Relaxed structures: P2/c ScNbO4(010) on Cmc21 Ge2ON2(010)

2 cells of ScNbO4(010) on 1 of Ge2ON2(010), with [001] along [001]; the film is strained by +0.7% and −3.7% in the plane and +2.1% along its normal. The learned potential PET-MAD placed the film on the substrate, for up to three pairs of terminations. DFT then relaxed up to 6 Å on each side of the interface, with the rest of the substrate held and the rest of the film rigid, and the same atoms of each slab alone.

The interface (28 Ge, 28 N, 16 Nb, 78 O and 16 Sc atoms), relaxed in r2SCAN+rVV10:
166
Lattice="5.1091 0 0 0 9.3015 0 0 0 56" pbc="T T F"
N 3.266 2.849 7.037
O 0.582 4.654 6.972
N 3.267 6.454 7.037
Ge 4.915 3.132 7.39
Ge 4.918 6.178 7.386
O 2.805 0.001 7.748
Ge 2.592 1.68 8.228
Ge 2.595 7.623 8.228
N 0.803 2.072 8.45
N 0.805 7.232 8.452
N 3.321 1.869 9.936
N 3.323 7.434 9.938
Ge 0.008 1.625 10.066
Ge 0.01 7.679 10.066
O 0.497 0.002 10.502
O 2.974 4.651 10.609
Ge 2.573 3.017 11.147
Ge 2.573 6.285 11.147
N 0.778 2.733 11.302
N 0.779 6.571 11.303
N 3.332 2.742 12.789
N 3.332 6.56 12.789
Ge 0.016 3.03 12.936
Ge 0.016 6.272 12.936
O 3.016 0 13.497
O 0.462 4.651 13.461
Ge 2.571 1.621 14.022
Ge 2.571 7.68 14.022
N 0.777 1.909 14.169
N 0.777 7.392 14.169
N 3.332 1.909 15.662
N 3.332 7.392 15.662
Ge 0.016 1.621 15.81
Ge 0.016 7.68 15.81
O 0.462 0 16.334
O 3.016 4.651 16.37
Ge 2.571 3.03 16.895
Ge 2.571 6.272 16.895
N 0.777 2.742 17.042
N 0.777 6.56 17.042
N 3.332 2.742 18.536
N 3.332 6.56 18.536
Ge 0.016 3.03 18.683
Ge 0.016 6.272 18.683
O 3.016 0 19.244
O 0.462 4.651 19.208
Ge 2.571 1.621 19.769
Ge 2.571 7.68 19.769
N 0.777 1.909 19.916
N 0.777 7.392 19.916
N 3.326 1.894 21.412
N 3.342 7.368 21.392
Ge 0.02 7.676 21.55
Ge 0.015 1.629 21.567
O 0.449 9.296 22.091
O 3.03 4.606 22.16
Ge 2.59 6.242 22.616
Ge 2.563 2.986 22.673
N 0.791 6.505 22.738
N 0.757 2.757 22.816
N 3.372 6.603 24.22
N 3.326 2.608 24.288
Ge 0.044 6.275 24.383
Ge 0.001 2.933 24.5
O 0.151 4.62 25.089
O 3.146 9.222 25.271
Ge 2.509 1.55 25.532
Ge 2.543 7.567 25.516
N 0.756 1.836 25.717
N 0.815 7.15 25.762
O 3.346 2.128 27.081
O 3.381 7.026 27.076
O 1.822 4.633 27.292
Sc 0.187 5.851 27.372
O 1.726 9.247 27.504
Sc 0.062 1.132 27.575
Nb 2.65 3.492 28.381
Nb 2.617 8.089 28.557
O 4.313 4.418 28.659
O 1.034 2.335 28.83
O 0.993 6.941 28.87
O 4.268 9.063 28.878
O 3.627 2.321 30.013
O 1.768 4.379 30.055
O 3.581 6.936 30.08
O 1.716 9.012 30.182
Nb 0.12 3.329 30.435
Nb 0.08 7.966 30.515
Sc 2.678 1.065 31.34
Sc 2.657 5.657 31.358
O 4.424 4.57 31.617
O 0.908 2.149 31.664
O 0.906 6.77 31.7
O 4.396 9.215 31.682
O 3.473 2.128 33.018
O 1.854 4.564 33.018
O 3.473 6.779 33.018
O 1.854 9.214 33.018
Sc 0.107 1.018 33.361
Sc 0.107 5.669 33.361
Nb 2.662 3.344 34.198
Nb 2.662 7.995 34.198
O 1.06 2.303 34.636
O 4.268 4.386 34.637
O 1.06 6.954 34.636
O 4.268 9.036 34.637
O 3.615 2.302 35.844
O 1.712 4.386 35.844
O 3.615 6.952 35.844
O 1.712 9.037 35.844
Nb 0.107 3.346 36.284
Nb 0.107 7.997 36.284
Sc 2.662 1.019 37.12
Sc 2.662 5.67 37.12
O 0.918 2.127 37.462
O 4.408 4.564 37.464
O 0.918 6.778 37.462
O 4.408 9.214 37.464
O 3.473 2.128 38.811
O 1.854 4.564 38.811
O 3.473 6.779 38.811
O 1.854 9.214 38.811
Sc 0.107 1.018 39.154
Sc 0.107 5.669 39.154
Nb 2.662 3.344 39.991
Nb 2.662 7.995 39.991
O 1.06 2.303 40.429
O 4.268 4.386 40.43
O 1.06 6.954 40.429
O 4.268 9.036 40.43
O 3.615 2.302 41.638
O 1.712 4.386 41.637
O 3.615 6.952 41.638
O 1.712 9.037 41.637
Nb 0.107 3.346 42.077
Nb 0.107 7.997 42.077
Sc 2.662 1.019 42.913
Sc 2.662 5.67 42.913
O 0.918 2.127 43.255
O 4.408 4.564 43.257
O 0.918 6.778 43.255
O 4.408 9.214 43.257
O 3.479 2.129 44.577
O 1.846 4.562 44.576
O 3.479 6.779 44.577
O 1.846 9.213 44.576
Sc 0.107 1.019 44.954
Sc 0.107 5.67 44.954
Nb 2.662 3.345 45.737
Nb 2.662 7.996 45.737
O 1.084 2.303 46.218
O 4.238 4.393 46.221
O 1.084 6.953 46.218
O 4.238 9.044 46.221
O 3.65 2.278 47.395
O 1.67 4.414 47.391
O 3.65 6.929 47.395
O 1.67 9.065 47.391
Nb 0.107 3.345 47.939
Nb 0.107 7.996 47.939
Sc 2.663 1.017 48.487
Sc 2.663 5.668 48.487
O 1.1 2.236 49.045
O 4.23 4.457 49.048
O 1.1 6.887 49.045
O 4.23 9.108 49.048

The strained slab of P2/c ScNbO4(010) alone (16 Nb, 64 O and 16 Sc atoms), relaxed in r2SCAN+rVV10:
96
Lattice="5.1091 0 0 0 9.3015 0 0 0 35.84" pbc="T T F"
O 3.668 2.223 7.011
O 1.705 4.45 7.01
O 3.668 6.874 7.01
O 1.705 9.101 7.01
Sc 0.132 1.011 7.551
Sc 0.132 5.661 7.551
Nb 2.686 3.337 8.116
Nb 2.686 7.987 8.116
O 1.115 2.265 8.658
O 4.255 4.41 8.659
O 1.115 6.916 8.658
O 4.255 9.061 8.658
O 3.656 2.293 9.841
O 1.712 4.38 9.84
O 3.656 6.944 9.841
O 1.712 9.031 9.84
Nb 0.13 3.336 10.31
Nb 0.13 7.987 10.31
Sc 2.685 1.01 11.102
Sc 2.685 5.661 11.102
O 0.946 2.119 11.474
O 4.424 4.553 11.475
O 0.946 6.769 11.474
O 4.424 9.204 11.475
O 3.495 2.119 12.801
O 1.876 4.554 12.801
O 3.495 6.769 12.801
O 1.876 9.205 12.801
Sc 0.129 1.009 13.144
Sc 0.129 5.66 13.144
Nb 2.683 3.335 13.981
Nb 2.683 7.986 13.981
O 1.082 2.294 14.418
O 4.29 4.376 14.42
O 1.082 6.944 14.418
O 4.29 9.027 14.42
O 3.637 2.292 15.627
O 1.734 4.377 15.627
O 3.637 6.943 15.627
O 1.734 9.027 15.627
Nb 0.129 3.337 16.067
Nb 0.129 7.987 16.067
Sc 2.684 1.01 16.903
Sc 2.684 5.661 16.903
O 0.94 2.118 17.245
O 4.43 4.554 17.247
O 0.94 6.769 17.245
O 4.43 9.205 17.247
O 3.495 2.119 18.594
O 1.876 4.554 18.594
O 3.495 6.769 18.594
O 1.876 9.205 18.594
Sc 0.129 1.009 18.937
Sc 0.129 5.66 18.937
Nb 2.683 3.335 19.774
Nb 2.683 7.986 19.774
O 1.082 2.294 20.212
O 4.29 4.376 20.213
O 1.082 6.944 20.212
O 4.29 9.027 20.213
O 3.637 2.292 21.42
O 1.734 4.377 21.42
O 3.637 6.943 21.42
O 1.734 9.027 21.42
Nb 0.129 3.337 21.86
Nb 0.129 7.987 21.86
Sc 2.684 1.01 22.696
Sc 2.684 5.661 22.696
O 0.94 2.118 23.038
O 4.43 4.554 23.04
O 0.94 6.769 23.038
O 4.43 9.205 23.04
O 3.501 2.119 24.36
O 1.867 4.553 24.359
O 3.501 6.77 24.36
O 1.867 9.204 24.359
Sc 0.129 1.01 24.737
Sc 0.129 5.66 24.737
Nb 2.684 3.336 25.52
Nb 2.684 7.987 25.52
O 1.106 2.293 26
O 4.26 4.384 26.004
O 1.106 6.944 26
O 4.26 9.035 26.004
O 3.672 2.269 27.178
O 1.692 4.405 27.174
O 3.672 6.92 27.178
O 1.692 9.055 27.174
Nb 0.129 3.336 27.722
Nb 0.129 7.987 27.722
Sc 2.685 1.008 28.27
Sc 2.685 5.659 28.27
O 1.122 2.227 28.828
O 4.252 4.448 28.831
O 1.122 6.877 28.828
O 4.252 9.099 28.831

The interface (28 Ge, 28 N, 16 Nb, 78 O and 16 Sc atoms), relaxed in r2SCAN+rVV10:
166
Lattice="5.1091 0 0 0 9.3015 0 0 0 56" pbc="T T F"
O 3.156 0.003 6.562
N 0.742 1.792 7.195
N 0.745 7.508 7.199
Ge 2.404 1.405 7.356
Ge 2.405 7.902 7.355
N 3.365 1.955 8.739
N 3.366 7.345 8.736
Ge 0.056 1.617 8.858
Ge 0.057 7.69 8.859
O 3.008 4.651 9.444
O 0.296 0.002 9.566
Ge 2.566 3.051 9.992
Ge 2.565 6.25 9.991
N 0.783 2.75 10.116
N 0.782 6.555 10.116
N 3.338 2.751 11.615
N 3.337 6.552 11.613
Ge 0.023 3.03 11.753
Ge 0.021 6.271 11.754
O 3.016 0 12.31
O 0.462 4.651 12.275
Ge 2.571 1.621 12.835
Ge 2.571 7.68 12.835
N 0.777 1.909 12.983
N 0.777 7.392 12.983
N 3.332 1.909 14.476
N 3.332 7.392 14.476
Ge 0.016 1.621 14.623
Ge 0.016 7.68 14.623
O 0.462 0 15.148
O 3.016 4.651 15.184
Ge 2.571 3.03 15.709
Ge 2.571 6.272 15.709
N 0.777 2.742 15.856
N 0.777 6.56 15.856
N 3.332 2.742 17.349
N 3.332 6.56 17.349
Ge 0.016 3.03 17.496
Ge 0.016 6.272 17.496
O 0.462 4.651 18.021
O 3.016 0 18.057
Ge 2.571 1.621 18.582
Ge 2.571 7.68 18.582
N 0.777 1.909 18.729
N 0.777 7.392 18.729
N 3.332 1.909 20.223
N 3.332 7.392 20.223
Ge 0.016 1.621 20.37
Ge 0.016 7.68 20.37
O 0.462 0 20.895
O 3.016 4.651 20.931
Ge 2.57 3.029 21.453
Ge 2.583 6.276 21.466
N 0.774 2.757 21.576
N 0.789 6.568 21.604
N 3.324 2.722 23.094
N 3.35 6.555 23.111
Ge 0.001 3.043 23.2
Ge 0.026 6.255 23.229
O 0.453 4.641 23.749
O 2.901 9.265 23.75
Ge 2.562 1.598 24.34
N 0.781 1.993 24.45
Ge 2.615 7.648 24.402
N 0.836 7.255 24.524
Ge 5.053 1.599 25.992
N 3.291 1.797 25.992
N 3.361 7.347 26.049
Ge 0.004 7.759 26.026
O 0.828 0.063 26.328
O 0.645 2.44 27.452
O 4.068 4.787 27.562
O 0.669 7.081 27.588
Sc 2.595 6.16 27.784
Sc 2.407 1.281 27.86
O 4.05 0.12 28.029
Nb 4.978 3.763 28.727
O 1.518 4.687 29.016
Nb 5.039 8.309 29.018
O 3.348 2.565 29.139
O 3.391 7.139 29.309
O 1.564 9.275 29.307
O 0.848 2.547 30.383
O 4.117 4.601 30.405
O 0.868 7.146 30.525
O 4.132 9.191 30.633
Nb 2.475 3.505 30.774
Nb 2.482 8.16 30.952
Sc 5.068 1.284 31.744
Sc 5.046 5.824 31.752
O 3.277 2.349 32.021
O 1.703 4.757 31.991
O 1.678 0.121 32.093
O 3.304 6.957 32.122
O 4.24 0.106 33.417
O 0.75 2.321 33.417
O 4.24 4.756 33.417
O 0.75 6.972 33.417
Sc 2.493 1.212 33.761
Sc 2.493 5.862 33.761
Nb 5.048 3.537 34.597
Nb 5.048 8.188 34.597
O 3.447 2.496 35.035
O 1.545 4.579 35.037
O 3.447 7.147 35.035
O 1.545 9.229 35.037
O 0.892 2.495 36.244
O 4.099 4.579 36.243
O 0.892 7.145 36.244
O 4.099 9.23 36.243
Nb 2.494 3.539 36.683
Nb 2.494 8.19 36.683
Sc 5.048 1.212 37.52
Sc 5.048 5.863 37.52
O 1.685 0.106 37.863
O 3.304 2.32 37.862
O 1.685 4.756 37.863
O 3.304 6.971 37.862
O 4.24 0.106 39.21
O 0.75 2.321 39.21
O 4.24 4.756 39.21
O 0.75 6.972 39.21
Sc 2.493 1.212 39.554
Sc 2.493 5.862 39.554
Nb 5.048 3.537 40.39
Nb 5.048 8.188 40.39
O 3.447 2.496 40.828
O 1.545 4.579 40.83
O 3.447 7.147 40.828
O 1.545 9.229 40.83
O 0.892 2.495 42.037
O 4.099 4.579 42.036
O 0.892 7.145 42.037
O 4.099 9.23 42.036
Nb 2.494 3.539 42.476
Nb 2.494 8.19 42.476
Sc 5.048 1.212 43.312
Sc 5.048 5.863 43.312
O 1.685 0.106 43.656
O 3.304 2.32 43.655
O 1.685 4.756 43.656
O 3.304 6.971 43.655
O 4.232 0.104 44.976
O 0.756 2.322 44.977
O 4.232 4.755 44.976
O 0.756 6.972 44.977
Sc 2.493 1.212 45.353
Sc 2.493 5.862 45.353
Nb 5.048 3.538 46.136
Nb 5.048 8.189 46.136
O 3.47 2.495 46.617
O 1.515 4.586 46.62
O 3.47 7.146 46.617
O 1.515 9.237 46.62
O 0.927 2.471 47.794
O 4.056 4.607 47.791
O 0.927 7.122 47.794
O 4.056 9.258 47.791
Nb 2.493 3.538 48.338
Nb 2.493 8.189 48.338
Sc 5.049 1.21 48.886
Sc 5.049 5.861 48.886
O 1.507 0 49.447
O 3.486 2.429 49.444
O 1.507 4.65 49.447
O 3.486 7.08 49.444
